Relaxed structures: Fm-3m PbS(100) on P4/nmm PbBrF(001)

5 cells of PbS(100) on 5 of PbBrF(001), with [03-1] along [120]; the film is strained by −0.7% and −0.7% in the plane and +0.4% along its normal. The learned potential PET-MAD placed the film on the substrate, for up to three pairs of terminations. DFT then relaxed up to 6 Å on each side of the interface, with the rest of the substrate held and the rest of the film rigid, and the same atoms of each slab alone.

The interface (30 Br, 30 F, 70 Pb and 40 S atoms), relaxed in r2SCAN+rVV10:
170
Lattice="4.1742 8.3485 0 -8.3485 4.1742 0 0 0 60.48" pbc="T T F"
Br -6.257 4.18 7.836
Br -2.083 4.18 7.836
Br -6.257 8.354 7.836
Br -2.083 8.354 7.836
Br 2.091 8.354 7.836
Pb -0.005 2.081 9.112
Pb -4.179 6.255 9.112
Pb -0.005 6.255 9.112
Pb -4.179 10.43 9.112
Pb -0.005 10.43 9.112
F 0.002 0.003 10.576
F -2.082 2.089 10.573
F -4.172 4.177 10.576
F 0.002 4.177 10.576
F -6.256 6.263 10.573
F -2.082 6.263 10.573
F 2.092 6.263 10.573
F -4.172 8.352 10.576
F 0.002 8.352 10.576
F -2.082 10.438 10.573
Pb -6.261 4.176 12.033
Pb -2.087 4.176 12.033
Pb 2.087 4.176 12.033
Pb -2.087 8.35 12.033
Pb 2.087 8.35 12.033
Br -4.174 2.087 13.244
Br 0 2.087 13.244
Br -4.174 6.261 13.244
Br 0 6.261 13.244
Br -4.174 10.436 13.244
Br -6.261 4.174 15.504
Br -2.087 4.174 15.504
Br 2.087 4.174 15.504
Br -2.087 8.348 15.504
Br 2.087 8.348 15.504
Pb -4.174 2.087 16.697
Pb 0 2.087 16.697
Pb -4.174 6.261 16.697
Pb 0 6.261 16.697
Pb -4.174 10.436 16.697
F 0 0 18.149
F -2.087 2.087 18.149
F -4.174 4.174 18.149
F 0 4.174 18.149
F -6.261 6.261 18.149
F -2.087 6.261 18.149
F 2.087 6.261 18.149
F -4.174 8.348 18.149
F 0 8.348 18.149
F -2.087 10.436 18.149
Pb -6.261 4.174 19.602
Pb -2.087 4.174 19.602
Pb 2.087 4.174 19.602
Pb -2.087 8.348 19.602
Pb 2.087 8.348 19.602
Br -4.174 2.087 20.794
Br 0 2.087 20.794
Br -4.174 6.261 20.794
Br 0 6.261 20.794
Br -4.174 10.436 20.794
Br -6.261 4.174 23.054
Br -2.087 4.174 23.054
Br 2.087 4.174 23.054
Br -2.087 8.348 23.054
Br 2.087 8.348 23.054
Pb -0.003 6.26 24.244
Pb -4.181 2.091 24.253
Pb 0.003 2.086 24.254
Pb -4.18 6.256 24.258
Pb -4.174 10.44 24.25
F -2.086 2.086 25.71
F -4.156 4.176 25.692
F -0.003 4.175 25.705
F -6.27 6.277 25.692
F -2.088 6.266 25.709
F 2.084 6.265 25.708
F -0.003 8.349 25.712
F 4.155 8.342 25.697
F -4.176 8.353 25.709
F -2.084 10.415 25.697
Pb -2.1 4.17 27.133
Pb -6.262 8.339 27.139
Pb 2.095 8.347 27.131
Pb -2.089 8.361 27.128
Pb -6.271 4.178 27.193
Br 0.022 2.05 28.387
Br -4.175 2.127 28.388
Br -4.223 6.25 28.369
Br -0.01 6.262 28.401
Br -4.15 10.444 28.397
Pb -3.594 3.589 31.749
S -6.51 4.024 31.729
Pb -6.089 6.934 31.733
Pb 3.091 8.62 31.724
Pb -2.772 9.446 31.741
S -0.681 3.197 31.811
S 2.661 5.683 31.796
Pb -0.252 6.11 31.813
S -3.161 6.533 31.83
S 0.17 9.018 31.811
S -6.098 6.938 34.532
S 3.095 8.609 34.519
S -2.753 9.456 34.542
Pb -0.672 3.186 34.599
S -3.597 3.604 34.554
Pb -6.513 4.021 34.567
Pb 2.67 5.688 34.592
S -0.249 6.108 34.638
Pb -3.173 6.527 34.606
Pb 0.168 9.029 34.598
S -0.667 3.187 37.667
Pb -3.589 3.604 37.667
S -6.511 4.022 37.667
S 2.672 5.691 37.667
Pb -0.25 6.109 37.667
S -3.172 6.526 37.667
Pb -6.094 6.944 37.667
Pb 3.089 8.613 37.667
S 0.167 9.031 37.667
Pb -2.755 9.448 37.667
Pb -0.667 3.187 40.652
S -3.589 3.604 40.652
Pb -6.511 4.022 40.652
Pb 2.672 5.691 40.652
S -0.25 6.109 40.652
Pb -3.172 6.526 40.652
S -6.094 6.944 40.652
S 3.089 8.613 40.652
Pb 0.167 9.031 40.652
S -2.755 9.448 40.652
S -0.667 3.187 43.637
Pb -3.589 3.604 43.637
S -6.511 4.022 43.637
S 2.672 5.691 43.637
Pb -0.25 6.109 43.637
S -3.172 6.526 43.637
Pb -6.094 6.944 43.637
Pb 3.089 8.613 43.637
S 0.167 9.031 43.637
Pb -2.755 9.448 43.637
Pb -0.667 3.187 46.622
S -3.589 3.604 46.622
Pb -6.511 4.022 46.622
Pb 2.672 5.691 46.622
S -0.25 6.109 46.622
Pb -3.172 6.526 46.622
S -6.094 6.944 46.622
S 3.089 8.613 46.622
Pb 0.167 9.031 46.622
S -2.755 9.448 46.622
Pb -3.585 3.602 49.73
Pb -0.246 6.106 49.73
Pb -6.089 6.941 49.73
Pb 3.094 8.611 49.73
Pb -2.75 9.446 49.73
S -0.661 3.183 49.778
S -6.505 4.018 49.778
S 2.679 5.688 49.778
S -3.165 6.522 49.778
S 0.174 9.027 49.778
S -3.583 3.602 52.51
S -0.244 6.106 52.51
S -6.088 6.941 52.51
S 3.096 8.611 52.51
S -2.748 9.446 52.51
Pb -0.667 3.178 52.564
Pb -6.511 4.013 52.564
Pb 2.672 5.682 52.564
Pb -3.172 6.517 52.564
Pb 0.167 9.022 52.564

The strained slab of Fm-3m PbS(100) alone (40 Pb and 40 S atoms), relaxed in r2SCAN+rVV10:
80
Lattice="4.1742 8.3485 0 -8.3485 4.1742 0 0 0 34.56" pbc="T T F"
S -0.67 3.191 6.914
Pb -3.599 3.6 6.859
S -6.514 4.026 6.914
S 2.669 5.695 6.914
Pb -0.26 6.104 6.859
S -3.175 6.53 6.914
Pb -6.104 6.939 6.859
Pb 3.079 8.609 6.859
S 0.164 9.035 6.914
Pb -2.764 9.444 6.859
S -3.593 3.608 9.645
S -0.254 6.112 9.645
S -6.098 6.947 9.645
S 3.085 8.617 9.645
S -2.759 9.451 9.645
Pb -0.674 3.191 9.692
Pb -6.518 4.026 9.692
Pb 2.666 5.696 9.692
Pb -3.178 6.531 9.692
Pb 0.161 9.035 9.692
S -0.678 3.193 12.804
Pb -3.6 3.611 12.804
S -6.522 4.028 12.804
S 2.662 5.698 12.804
Pb -0.26 6.115 12.804
S -3.182 6.533 12.804
Pb -6.104 6.95 12.804
Pb 3.079 8.62 12.804
S 0.157 9.037 12.804
Pb -2.765 9.455 12.804
Pb -0.678 3.193 15.788
S -3.6 3.611 15.788
Pb -6.522 4.028 15.788
Pb 2.662 5.698 15.788
S -0.26 6.115 15.788
Pb -3.182 6.533 15.788
S -6.104 6.95 15.788
S 3.079 8.62 15.788
Pb 0.157 9.037 15.788
S -2.765 9.455 15.788
S -0.678 3.193 18.773
Pb -3.6 3.611 18.773
S -6.522 4.028 18.773
S 2.662 5.698 18.773
Pb -0.26 6.115 18.773
S -3.182 6.533 18.773
Pb -6.104 6.95 18.773
Pb 3.079 8.62 18.773
S 0.157 9.037 18.773
Pb -2.765 9.455 18.773
Pb -0.678 3.193 21.758
S -3.6 3.611 21.758
Pb -6.522 4.028 21.758
Pb 2.662 5.698 21.758
S -0.26 6.115 21.758
Pb -3.182 6.533 21.758
S -6.104 6.95 21.758
S 3.079 8.62 21.758
Pb 0.157 9.037 21.758
S -2.765 9.455 21.758
S -0.671 3.19 24.915
Pb -3.595 3.608 24.867
S -6.515 4.024 24.915
S 2.668 5.694 24.915
Pb -0.256 6.113 24.867
S -3.176 6.529 24.915
Pb -6.1 6.948 24.867
Pb 3.084 8.617 24.867
S 0.164 9.033 24.915
Pb -2.76 9.452 24.867
S -3.594 3.608 27.647
S -0.254 6.113 27.647
S -6.098 6.947 27.647
S 3.085 8.617 27.647
S -2.759 9.452 27.647
Pb -0.678 3.184 27.7
Pb -6.522 4.019 27.7
Pb 2.662 5.689 27.7
Pb -3.182 6.524 27.7
Pb 0.157 9.028 27.7
